Relaxed crystal structures

Ni3TiTe5 (P63/mmc), relaxed in r2SCAN+rVV10:
{"group": "P6_3/mmc", "cell": {"a": 7.989, "c": 7.624}, "sites": [["Ni", "6h", 0.1825, 0.365, 0.25], ["Ti", "2a", 0, 0, 0], ["Te", "4f", "1/3", "2/3", 0.0622], ["Te", "6h", 0.8389, 0.6778, 0.25]]}

Ni3TiTe5 (P63mc), relaxed in r2SCAN+rVV10:
{"group": "P6_3mc", "cell": {"a": 3.885, "c": 28.233}, "sites": [["Te", "2b", "1/3", "2/3", 0], ["Ni", "2a", 0, 0, 0.0472], ["Te", "2b", "2/3", "1/3", 0.0989], ["Ti", "2a", 0, 0, 0.1585], ["Te", "2b", "1/3", "2/3", 0.2174], ["Ni", "2a", 0, 0, 0.2653], ["Te", "2b", "2/3", "1/3", 0.3159], ["Ni", "2a", 0, 0, 0.3621], ["Te", "2b", "1/3", "2/3", 0.4082]]}

Ni3TiTe5 (Pm), relaxed in r2SCAN+rVV10:
{"group": "Pm", "cell": {"a": 6.58, "b": 7.799, "c": 15.734, "beta": 94.51}, "sites": [["Ti", "2c", 0, 0.2877, 0], ["Ti", "2c", 0.5008, 0.2123, 0.0003], ["Ni", "1a", 0.1447, 0, 0.0541], ["Ni", "1b", 0.3745, 0.5, 0.0533], ["Ni", "1a", 0.8558, 0, 0.9464], ["Ni", "1b", 0.6258, 0.5, 0.947], ["Te", "2c", 0.2771, 0.2503, 0.1424], ["Te", "2c", 0.7232, 0.2501, 0.8579], ["Te", "1a", 0.7663, 0, 0.0995], ["Te", "1b", 0.772, 0.5, 0.0997], ["Te", "1a", 0.2347, 0, 0.9008], ["Te", "1b", 0.2284, 0.5, 0.9004], ["Te", "1a", 0.4702, 0, 0.3309], ["Te", "1b", 0.47, 0.5, 0.3315], ["Te", "2c", 0.9615, 0.2505, 0.3283], ["Ni", "1a", 0.1439, 0, 0.4085], ["Ni", "1b", 0.144, 0.5, 0.4091], ["Ni", "2c", 0.6461, 0.25, 0.4124], ["Te", "1a", 0.8267, 0, 0.4971], ["Te", "1b", 0.8268, 0.5, 0.4974], ["Te", "2c", 0.3258, 0.2499, 0.4971], ["Ni", "1a", 0.1777, 0, 0.5822], ["Ni", "1b", 0.1775, 0.5, 0.5825], ["Ni", "2c", 0.6773, 0.25, 0.5838], ["Te", "1a", 0.5271, 0, 0.6644], ["Te", "1b", 0.5268, 0.5, 0.6641], ["Te", "2c", 0.0304, 0.2497, 0.6653]]}

Ni3TiTe5 (P21/m), relaxed in r2SCAN+rVV10:
{"group": "P2_1/m", "cell": {"a": 16.189, "b": 3.769, "c": 7.361, "beta": 110.84}, "sites": [["Ni", "2e", 0.958, 0.25, 0.8959], ["Te", "2e", 0.9957, 0.25, 0.2708], ["Te", "2e", 0.7884, 0.25, 0.7412], ["Ti", "2e", 0.8735, 0.75, 1.0087], ["Ni", "2e", 0.7112, 0.25, 1.0118], ["Te", "2e", 0.782, 0.75, 0.2441], ["Te", "2e", 0.5774, 0.25, 0.7018], ["Ni", "2e", 0.5826, 0.75, 0.9381], ["Te", "2e", 0.5895, 0.25, 0.1759]]}

Ni3TiTe5 (P-1), relaxed in r2SCAN+rVV10:
{"group": "P-1", "cell": {"a": 6.547, "b": 7.83, "c": 31.134, "alpha": 85.78, "beta": 94.4, "gamma": 89.98}, "sites": [["Ti", "2i", 0.0246, 0.2682, 0.1197], ["Ti", "2i", 0.0565, 0.6904, 0.1135], ["Ti", "2i", 0.5249, 0.1903, 0.1138], ["Ti", "2i", 0.5614, 0.7684, 0.1201], ["Ni", "2i", 0.1862, 0.9801, 0.1438], ["Ni", "2i", 0.415, 0.48, 0.1434], ["Ni", "2i", 0.8925, 0.9792, 0.0906], ["Ni", "2i", 0.671, 0.4791, 0.0904], ["Te", "2i", 0.3224, 0.2147, 0.1886], ["Te", "2i", 0.3132, 0.7142, 0.1886], ["Te", "2i", 0.7698, 0.2447, 0.0446], ["Te", "2i", 0.7602, 0.7452, 0.0447], ["Te", "2i", 0.8067, 0.9935, 0.1679], ["Te", "2i", 0.8136, 0.4933, 0.1676], ["Te", "2i", 0.2763, 0.9654, 0.0672], ["Te", "2i", 0.2707, 0.4653, 0.0668], ["Te", "2i", 0.5129, 0.938, 0.2846], ["Te", "2i", 0.5122, 0.4382, 0.285], ["Te", "2i", 0.003, 0.1894, 0.2826], ["Te", "2i", 0.0026, 0.6885, 0.2827], ["Ni", "2i", 0.1786, 0.9269, 0.3243], ["Ni", "2i", 0.1785, 0.4267, 0.3245], ["Ni", "2i", 0.6921, 0.1756, 0.3268], ["Ni", "2i", 0.6919, 0.6756, 0.327], ["Te", "2i", 0.8595, 0.9133, 0.369], ["Te", "2i", 0.859, 0.4132, 0.3691], ["Te", "2i", 0.364, 0.1639, 0.3675], ["Te", "2i", 0.364, 0.6642, 0.3676], ["Ni", "2i", 0.219, 0.9009, 0.4126], ["Ni", "2i", 0.2191, 0.4006, 0.4127], ["Te", "2i", 0.5775, 0.8883, 0.4552], ["Te", "2i", 0.5772, 0.3881, 0.4553], ["Te", "2i", 0.0702, 0.1375, 0.4578], ["Te", "2i", 0.0704, 0.6374, 0.4578], ["Ni", "2i", 0.2647, 0.8746, 0.5011], ["Ni", "2i", 0.2645, 0.3747, 0.5012]]}

Ni3TiTe5 (P21/m), relaxed in r2SCAN+rVV10:
{"group": "P2_1/m", "cell": {"a": 16.408, "b": 3.725, "c": 7.436, "beta": 114.79}, "sites": [["Ni", "2e", 0.9484, 0.25, 0.891], ["Te", "2e", 1.0009, 0.25, 0.2759], ["Te", "2e", 0.7805, 0.25, 0.6925], ["Ti", "2e", 0.8797, 0.75, 1.009], ["Ni", "2e", 0.7078, 0.75, 0.812], ["Te", "2e", 0.7707, 0.75, 0.1963], ["Te", "2e", 0.5886, 0.25, 0.7143], ["Ni", "2e", 0.5954, 0.75, 0.9756], ["Te", "2e", 0.5746, 0.25, 0.187]]}

Ni2TiTe3 (P21/m), relaxed in r2SCAN+rVV10:
{"group": "P2_1/m", "cell": {"a": 10.528, "b": 3.756, "c": 7.613, "beta": 115.98}, "sites": [["Ni", "2e", 0.9238, 0.25, 0.8937], ["Te", "2e", 1.005, 0.25, 0.2761], ["Te", "2e", 0.6564, 0.25, 0.725], ["Ti", "2e", 0.8131, 0.75, 0.0147], ["Ni", "2e", 0.53, 0.75, 0.8384], ["Te", "2e", 0.649, 0.75, 0.2127]]}

Ni3TiTe5 (P-1), relaxed in r2SCAN+rVV10:
{"group": "P-1", "cell": {"a": 10.457, "b": 3.794, "c": 31.448, "alpha": 87.77, "beta": 80.3, "gamma": 85.81}, "sites": [["Ni", "2i", 0.9755, 0.7613, 0.9764], ["Te", "2i", 0.8907, 0.7499, 0.0589], ["Te", "2i", 0.7774, 0.7902, 0.9387], ["Ti", "2i", 0.8001, 0.2692, -0.0007], ["Ni", "2i", 0.5857, 0.7444, 1], ["Te", "2i", 0.5713, 0.2317, 0.0529], ["Ni", "2i", 0.5844, 0.7063, 0.1945], ["Te", "2i", 0.5011, 0.6932, 0.2777], ["Te", "2i", 0.3865, 0.7371, 0.1577], ["Ti", "2i", 0.4089, 0.2161, 0.2188], ["Ni", "2i", 0.1969, 0.7003, 0.2192], ["Te", "2i", 0.1785, 0.1904, 0.2721], ["Ni", "2i", 0.6346, 0.1815, 0.2417], ["Te", "2i", 0.7193, 0.1954, 0.1595], ["Te", "2i", 0.8325, 0.1475, 0.2794], ["Ti", "2i", 0.8082, 0.6701, 0.2186], ["Ni", "2i", 0.0237, 0.2028, 0.2184], ["Te", "2i", 0.0396, 0.7135, 0.1661], ["Te", "2i", 0.9344, 0.5535, 0.3727], ["Te", "2i", 0.2619, 0.8739, 0.3738], ["Te", "2i", 0.5976, 0.2095, 0.3726], ["Ni", "2i", 0.0234, 0.0058, 0.4151], ["Ni", "2i", 0.3578, 0.328, 0.4145], ["Ni", "2i", 0.6932, 0.661, 0.4135], ["Te", "2i", 0.1167, 0.4584, 0.4561], ["Te", "2i", 0.4525, 0.7819, 0.4546], ["Te", "2i", 0.7844, 0.1144, 0.4549]]}

Ni2TiTe3 (P21/m), relaxed in r2SCAN+rVV10:
{"group": "P2_1/m", "cell": {"a": 10.665, "b": 3.788, "c": 7.36, "beta": 114.42}, "sites": [["Ni", "2e", 0.9335, 0.25, 0.8902], ["Te", "2e", -0.005, 0.25, 0.2697], ["Te", "2e", 0.6699, 0.25, 0.7153], ["Ti", "2e", 0.8005, 0.75, -0.0032], ["Ni", "2e", 0.5853, 0.25, 0.9922], ["Te", "2e", 0.6664, 0.75, 0.2368]]}

Ni3TiTe5 (P21/m), relaxed in r2SCAN+rVV10:
{"group": "P2_1/m", "cell": {"a": 63.968, "b": 3.783, "c": 7.341, "beta": 111.28}, "sites": [["Ni", "2e", 0.9077, 0.25, 0.9375], ["Te", "2e", 0.9178, 0.25, 0.3129], ["Te", "2e", 0.8648, 0.25, 0.7851], ["Ti", "2e", 0.8861, 0.75, 1.0563], ["Ni", "2e", 0.8512, 0.25, 1.0706], ["Te", "2e", 0.8642, 0.75, 0.3081], ["Ni", "2e", 0.9295, 0.75, 0.1462], ["Te", "2e", 0.9193, 0.75, 0.7707], ["Te", "2e", 0.9724, 0.75, 0.2988], ["Ti", "2e", 0.9511, 0.25, 1.0276], ["Ni", "2e", 0.986, 0.75, 1.0133], ["Te", "2e", 0.973, 0.25, 0.7752], ["Ni", "2e", 0.7672, 0.75, 1.235], ["Te", "2e", 0.7563, 0.75, 0.8538], ["Te", "2e", 0.8098, 0.75, 0.3841], ["Ti", "2e", 0.7886, 0.25, 1.112], ["Ni", "2e", 0.8231, 0.75, 1.0966], ["Te", "2e", 0.8102, 0.25, 0.8585], ["Ni", "2e", 0.7456, 0.25, 1.0262], ["Te", "2e", 0.7546, 0.25, 0.3961], ["Te", "2e", 0.7008, 0.75, 0.3651], ["Ti", "2e", 0.7241, 0.75, 1.1332], ["Ni", "2e", 0.6826, 0.25, 1.1307], ["Te", "2e", 0.7023, 1.25, -0.1364], ["Ni", "2e", 0.6508, 0.75, 1.0494], ["Te", "2e", 0.6495, 0.25, 0.811], ["Te", "2e", 0.6522, 0.25, 0.2914], ["Ni", "2e", 0.608, 0.25, 1.1648], ["Te", "2e", 0.6086, 0.75, -0.0632], ["Te", "2e", 0.6079, 0.75, 0.3978], ["Ni", "2e", 0.5649, 0.75, 1.2968], ["Te", "2e", 0.5651, 0.25, 0.0635], ["Te", "2e", 0.5643, 0.25, 0.5305], ["Ni", "2e", 0.5216, 0.25, 1.4329], ["Te", "2e", 0.5221, 0.75, 0.2], ["Te", "2e", 0.521, 0.75, 0.666]]}

Ni3TiTe5 (R-3m), relaxed in r2SCAN+rVV10:
{"group": "R-3m", "cell": {"a": 3.941, "c": 177.712}, "sites": [["Ni", "6c", 0, 0, 0.0147], ["Ni", "6c", 0, 0, 0.0299], ["Ni", "6c", 0, 0, 0.0593], ["Ni", "6c", 0, 0, 0.0744], ["Ni", "6c", 0, 0, 0.1899], ["Ni", "6c", 0, 0, 0.2203], ["Ti", "6c", 0, 0, 0.1077], ["Ti", "6c", 0, 0, 0.482], ["Te", "6c", 0, 0, 0.1373], ["Te", "6c", 0, 0, 0.1757], ["Te", "6c", 0, 0, 0.2346], ["Te", "6c", 0, 0, 0.2665], ["Te", "6c", 0, 0, 0.2966], ["Te", "6c", 0, 0, 0.3255], ["Te", "6c", 0, 0, 0.3556], ["Te", "6c", 0, 0, 0.3857], ["Te", "6c", 0, 0, 0.4146], ["Te", "6c", 0, 0, 0.4524]]}

NiTiTe2 (P3m1), relaxed in r2SCAN+rVV10:
{"group": "P3m1", "cell": {"a": 3.985, "c": 6.877}, "sites": [["Ti", "1a", 0, 0, 0], ["Ni", "1b", "1/3", "2/3", 0.1349], ["Te", "1b", "1/3", "2/3", 0.7702], ["Te", "1c", "2/3", "1/3", 0.2909]]}
